Relaxed crystal structures

Ge3VO7(OH) (Pm), relaxed in r2SCAN:
{"group": "Pm", "cell": {"a": 4.575, "b": 5.885, "c": 4.367, "beta": 87.63}, "sites": [["V", "1a", 0.99, 0, 0.99], ["Ge", "1b", 0.0159, 0.5, 0.0169], ["Ge", "2c", 0.5158, 0.2633, 0.5187], ["O", "1a", 0.3472, 0, 0.2807], ["O", "1a", 0.6666, 0, 0.7158], ["O", "1b", 0.3308, 0.5, 0.304], ["O", "1b", 0.6957, 0.5, 0.724], ["O", "2c", 0.8225, 0.2583, 0.2227], ["O", "2c", 0.1963, 0.2588, 0.7963], ["H", "1a", 0.4743, 0, 0.092]]}

BaNi3V2O8(OH)2 (R-3m), relaxed in r2SCAN:
{"group": "R-3m", "cell": {"a": 5.843, "c": 20.943}, "sites": [["Ba", "3a", 0, 0, 0], ["Ni", "9d", 0.5, 0, 0.5], ["V", "6c", 0, 0, 0.4157], ["O", "6c", 0, 0, 0.2124], ["O", "6c", 0, 0, 0.3362], ["O", "18h", 0.1639, 0.8361, 0.5587], ["H", "6c", 0, 0, 0.2595]]}

V4O7(OH) (Pm), relaxed in r2SCAN:
{"group": "Pm", "cell": {"a": 4.689, "b": 5.731, "c": 4.478, "beta": 88.25}, "sites": [["V", "1a", 0.98, 0, 0.98], ["V", "1b", 0.0127, 0.5, 0.0097], ["V", "2c", 0.5106, 0.2692, 0.5123], ["O", "1a", 0.339, 0, 0.2649], ["O", "1a", 0.6793, 0, 0.7182], ["O", "1b", 0.3199, 0.5, 0.2869], ["O", "1b", 0.699, 0.5, 0.725], ["O", "2c", 0.8194, 0.2479, 0.2172], ["O", "2c", 0.1923, 0.2467, 0.7826], ["H", "1a", 0.4658, 0, 0.0873]]}

Cr3VO7(OH) (Pm), relaxed in r2SCAN:
{"group": "Pm", "cell": {"a": 4.633, "b": 5.805, "c": 4.368, "beta": 89.1}, "sites": [["Cr", "1a", 0.99, 0, 0.99], ["V", "1b", 0.0164, 0.5, -0.0012], ["Cr", "2c", 0.5145, 0.2583, 0.5049], ["O", "1a", 0.3485, 0, 0.2504], ["O", "1a", 0.6695, 0, 0.7259], ["O", "1b", 0.3319, 0.5, 0.2845], ["O", "1b", 0.6905, 0.5, 0.724], ["O", "2c", 0.832, 0.2589, 0.2181], ["O", "2c", 0.1819, 0.2591, 0.7825], ["H", "1a", 0.4755, 0, 0.0654]]}
